Relaxed surfaces of Na4CuSc2In3ZrS12 (P2/m)

Miller indices refer to the conventional cell with roughly a = 6.5 Å, b = 3.8 Å, c = 38.3 Å, beta = 93.3°. A slab's termination, or an adsorbate's site, needn't be the most stable one. Unless it was free, the lattice is the bulk crystal's, which may come from another functional.

A (001) slab (2 Cu, 6 In, 8 Na, 24 S, 4 Sc and 2 Zr atoms), relaxed in r2SCAN+rVV10:
46
Lattice="3.7546 0 0 0 6.5372 0 0 0 50.2087" pbc="T T F"
S 1.877 1.32 7.485
S 0 4.481 7.508
Zr 0 2.344 8.825
In 1.877 5.598 8.849
S 0 0.121 10.373
S 1.877 3.289 10.426
Na 1.877 1.157 12.246
Na 0 4.452 12.209
S 0 2.264 14.073
S 1.877 5.528 14.07
In 0 0.084 15.548
In 1.877 3.35 15.548
S 1.877 1.172 17.026
S 0 4.442 17.024
Na 0 2.267 18.872
Na 1.877 5.531 18.866
S 0 0.083 20.691
S 1.877 3.361 20.707
Sc 1.877 1.165 22.128
Sc 0 4.459 22.117
S 0 2.259 23.529
S 1.877 5.54 23.572
Cu 0 0.035 24.399
Cu 0 2.358 25.81
S 1.877 3.39 26.637
S 0 0.134 26.679
Sc 1.877 1.228 28.08
Sc 0 4.471 28.091
S 0 2.31 29.518
S 1.877 5.569 29.502
Na 0 0.126 31.337
Na 1.877 3.399 31.343
S 1.877 1.221 33.182
S 0 4.489 33.185
In 0 2.309 34.661
In 1.877 5.58 34.661
S 0 0.129 36.136
S 1.877 3.402 36.139
Na 1.877 1.236 37.963
Na 0 4.478 38
S 0 2.272 39.836
S 1.877 5.641 39.782
Zr 0 0.049 41.383
In 1.877 3.332 41.36
S 1.877 1.073 42.724
S 0 4.45 42.701

A (001) slab with CO added as an adsorbate (1 C, 4 Cu, 12 In, 16 Na, 1 O, 48 S, 8 Sc and 4 Zr atoms), relaxed in r2SCAN+rVV10 with the first 46 atoms held:
94
Lattice="-7.5093 0 0 -3.7546 -6.5372 0 0 0 50.2087" pbc="T T F"
S -9.387 -5.217 6.235
S -5.632 -5.217 6.235
S -7.509 -2.057 6.258
S -3.755 -2.057 6.258
Zr -7.509 -4.193 7.575
Zr -3.755 -4.193 7.575
In -5.632 -0.939 7.599
In -1.877 -0.939 7.599
S -7.509 -6.416 9.123
S -3.755 -6.416 9.123
S -5.632 -3.248 9.176
S -1.877 -3.248 9.176
Na -9.387 -5.38 10.996
Na -5.632 -5.38 10.996
Na -7.509 -2.085 10.959
Na -3.755 -2.085 10.959
S -7.509 -4.274 12.823
S -3.755 -4.274 12.823
S -5.632 -1.009 12.82
S -1.877 -1.009 12.82
In -7.509 -6.453 14.298
In -3.755 -6.453 14.298
In -5.632 -3.187 14.298
In -1.877 -3.187 14.298
S -9.387 -5.365 15.776
S -5.632 -5.365 15.776
S -7.509 -2.096 15.774
S -3.755 -2.096 15.774
Na -7.509 -4.27 17.622
Na -3.755 -4.27 17.622
Na -5.632 -1.006 17.616
Na -1.877 -1.006 17.616
S -7.509 -6.455 19.441
S -3.755 -6.455 19.441
S -5.632 -3.176 19.457
S -1.877 -3.176 19.457
Sc -9.387 -5.373 20.878
Sc -5.632 -5.373 20.878
Sc -7.509 -2.078 20.867
Sc -3.755 -2.078 20.867
S -7.509 -4.278 22.279
S -3.755 -4.278 22.279
S -5.632 -0.997 22.322
S -1.877 -0.997 22.322
Cu -7.509 -6.503 23.149
Cu -3.755 -6.503 23.149
Cu -7.508 -4.202 24.558
Cu -3.754 -4.202 24.557
S -7.508 -6.426 25.426
S -3.754 -6.426 25.426
S -5.631 -3.17 25.382
S -1.876 -3.17 25.382
Sc -9.386 -5.33 26.827
Sc -5.631 -5.33 26.827
Sc -7.508 -2.088 26.836
Sc -3.754 -2.088 26.836
S -5.631 -0.99 28.247
S -1.876 -0.991 28.247
S -7.508 -4.248 28.263
S -3.754 -4.248 28.263
Na -7.508 -6.432 30.079
Na -3.753 -6.432 30.079
Na -5.631 -3.159 30.085
Na -1.876 -3.159 30.086
S -9.385 -5.336 31.922
S -5.63 -5.336 31.921
S -7.507 -2.068 31.924
S -3.753 -2.068 31.924
In -7.507 -4.248 33.399
In -3.753 -4.248 33.399
In -5.63 -0.977 33.4
In -1.876 -0.977 33.399
S -7.507 -6.428 34.874
S -3.753 -6.428 34.874
S -5.63 -3.155 34.877
S -1.875 -3.155 34.877
Na -9.384 -5.321 36.697
Na -5.63 -5.321 36.699
Na -7.508 -2.077 36.737
Na -3.752 -2.077 36.737
S -5.629 -0.912 38.518
S -1.875 -0.914 38.521
S -7.509 -4.285 38.569
S -3.75 -4.285 38.569
Zr -7.507 -6.506 40.124
Zr -3.752 -6.505 40.124
In -5.629 -3.223 40.08
In -1.875 -3.222 40.093
S -7.501 -2.108 41.432
S -3.757 -2.108 41.433
S -9.384 -5.479 41.461
S -5.63 -5.481 41.46
C -1.862 -2.094 44.403
O -1.855 -0.975 44.532

A (001) slab (4 Cu, 12 In, 16 Na, 48 S, 8 Sc and 4 Zr atoms), relaxed in HSE06+D4 with the first 46 atoms held:
92
Lattice="-7.5093 0 0 -3.7546 -6.5372 0 0 0 50.2087" pbc="T T F"
S -9.387 -5.217 6.235
S -5.632 -5.217 6.235
S -7.509 -2.057 6.258
S -3.755 -2.057 6.258
Zr -7.509 -4.193 7.575
Zr -3.755 -4.193 7.575
In -5.632 -0.939 7.599
In -1.877 -0.939 7.599
S -7.509 -6.416 9.123
S -3.755 -6.416 9.123
S -5.632 -3.248 9.176
S -1.877 -3.248 9.176
Na -9.387 -5.38 10.996
Na -5.632 -5.38 10.996
Na -7.509 -2.085 10.959
Na -3.755 -2.085 10.959
S -7.509 -4.274 12.823
S -3.755 -4.274 12.823
S -5.632 -1.009 12.82
S -1.877 -1.009 12.82
In -7.509 -6.453 14.298
In -3.755 -6.453 14.298
In -5.632 -3.187 14.298
In -1.877 -3.187 14.298
S -9.387 -5.365 15.776
S -5.632 -5.365 15.776
S -7.509 -2.096 15.774
S -3.755 -2.096 15.774
Na -7.509 -4.27 17.622
Na -3.755 -4.27 17.622
Na -5.632 -1.006 17.616
Na -1.877 -1.006 17.616
S -7.509 -6.455 19.441
S -3.755 -6.455 19.441
S -5.632 -3.176 19.457
S -1.877 -3.176 19.457
Sc -9.387 -5.373 20.878
Sc -5.632 -5.373 20.878
Sc -7.509 -2.078 20.867
Sc -3.755 -2.078 20.867
S -7.509 -4.278 22.279
S -3.755 -4.278 22.279
S -5.632 -0.997 22.322
S -1.877 -0.997 22.322
Cu -7.509 -6.503 23.149
Cu -3.755 -6.503 23.149
Cu -7.509 -4.129 24.544
Cu -3.755 -4.129 24.544
S -7.509 -6.369 25.445
S -3.755 -6.369 25.445
S -5.632 -3.101 25.409
S -1.877 -3.101 25.409
Sc -9.387 -5.272 26.819
Sc -5.632 -5.272 26.819
Sc -7.509 -2.025 26.831
Sc -3.755 -2.025 26.831
S -7.509 -4.189 28.24
S -3.755 -4.189 28.24
S -5.632 -0.929 28.228
S -1.877 -0.929 28.228
Na -7.509 -6.371 30.041
Na -3.755 -6.371 30.041
Na -5.632 -3.1 30.045
Na -1.877 -3.1 30.045
S -9.387 -5.275 31.865
S -5.632 -5.275 31.865
S -7.509 -2.009 31.868
S -3.755 -2.009 31.868
In -7.509 -4.19 33.326
In -3.755 -4.19 33.326
In -5.632 -0.917 33.322
In -1.877 -0.917 33.322
S -7.509 -6.371 34.778
S -3.755 -6.371 34.778
S -5.632 -3.096 34.783
S -1.877 -3.096 34.783
Na -9.387 -5.262 36.585
Na -5.632 -5.262 36.585
Na -7.509 -2.028 36.626
Na -3.755 -2.028 36.626
S -5.632 -0.858 38.375
S -1.877 -0.858 38.375
S -7.509 -4.233 38.453
S -3.755 -4.233 38.453
Zr -7.509 -6.469 39.952
Zr -3.755 -6.469 39.952
In -5.632 -3.201 39.98
In -1.877 -3.201 39.98
S -9.387 -5.464 41.298
S -5.632 -5.464 41.298
S -7.509 -2.063 41.271
S -3.755 -2.063 41.271

A (001) slab with CO added as an adsorbate (1 C, 4 Cu, 12 In, 16 Na, 1 O, 48 S, 8 Sc and 4 Zr atoms), relaxed in HSE06+D4 with the first 46 atoms held:
94
Lattice="-7.5093 0 0 -3.7546 -6.5372 0 0 0 50.2087" pbc="T T F"
S -9.387 -5.217 6.235
S -5.632 -5.217 6.235
S -7.509 -2.057 6.258
S -3.755 -2.057 6.258
Zr -7.509 -4.193 7.575
Zr -3.755 -4.193 7.575
In -5.632 -0.939 7.599
In -1.877 -0.939 7.599
S -7.509 -6.416 9.123
S -3.755 -6.416 9.123
S -5.632 -3.248 9.176
S -1.877 -3.248 9.176
Na -9.387 -5.38 10.996
Na -5.632 -5.38 10.996
Na -7.509 -2.085 10.959
Na -3.755 -2.085 10.959
S -7.509 -4.274 12.823
S -3.755 -4.274 12.823
S -5.632 -1.009 12.82
S -1.877 -1.009 12.82
In -7.509 -6.453 14.298
In -3.755 -6.453 14.298
In -5.632 -3.187 14.298
In -1.877 -3.187 14.298
S -9.387 -5.365 15.776
S -5.632 -5.365 15.776
S -7.509 -2.096 15.774
S -3.755 -2.096 15.774
Na -7.509 -4.27 17.622
Na -3.755 -4.27 17.622
Na -5.632 -1.006 17.616
Na -1.877 -1.006 17.616
S -7.509 -6.455 19.441
S -3.755 -6.455 19.441
S -5.632 -3.176 19.457
S -1.877 -3.176 19.457
Sc -9.387 -5.373 20.878
Sc -5.632 -5.373 20.878
Sc -7.509 -2.078 20.867
Sc -3.755 -2.078 20.867
S -7.509 -4.278 22.279
S -3.755 -4.278 22.279
S -5.632 -0.997 22.322
S -1.877 -0.997 22.322
Cu -7.509 -6.503 23.149
Cu -3.755 -6.503 23.149
Cu -7.509 -4.118 24.542
Cu -3.754 -4.118 24.542
S -7.509 -6.363 25.444
S -3.754 -6.363 25.444
S -5.631 -3.094 25.408
S -1.877 -3.094 25.408
Sc -9.386 -5.266 26.819
Sc -5.631 -5.266 26.819
Sc -7.509 -2.017 26.83
Sc -3.754 -2.017 26.83
S -7.509 -4.182 28.238
S -3.754 -4.182 28.238
S -5.631 -0.922 28.228
S -1.877 -0.922 28.228
Na -7.508 -6.364 30.045
Na -3.753 -6.364 30.045
Na -5.631 -3.093 30.05
Na -1.876 -3.093 30.05
S -9.385 -5.27 31.872
S -5.631 -5.27 31.871
S -7.508 -2.003 31.875
S -3.753 -2.003 31.875
In -7.508 -4.183 33.331
In -3.753 -4.183 33.331
In -5.63 -0.911 33.331
In -1.876 -0.911 33.331
S -7.507 -6.363 34.785
S -3.753 -6.363 34.785
S -5.63 -3.091 34.791
S -1.876 -3.09 34.791
Na -9.384 -5.255 36.596
Na -5.63 -5.254 36.598
Na -7.508 -2.015 36.638
Na -3.752 -2.015 36.638
S -5.629 -0.842 38.396
S -1.875 -0.842 38.398
S -7.509 -4.222 38.464
S -3.749 -4.222 38.464
Zr -7.505 -6.45 39.979
Zr -3.752 -6.449 39.978
In -5.629 -3.181 39.972
In -1.874 -3.182 39.988
S -9.384 -5.44 41.318
S -5.629 -5.44 41.316
S -7.501 -2.05 41.28
S -3.757 -2.05 41.281
C -1.85 -2.034 44.267
O -1.844 -0.933 44.482
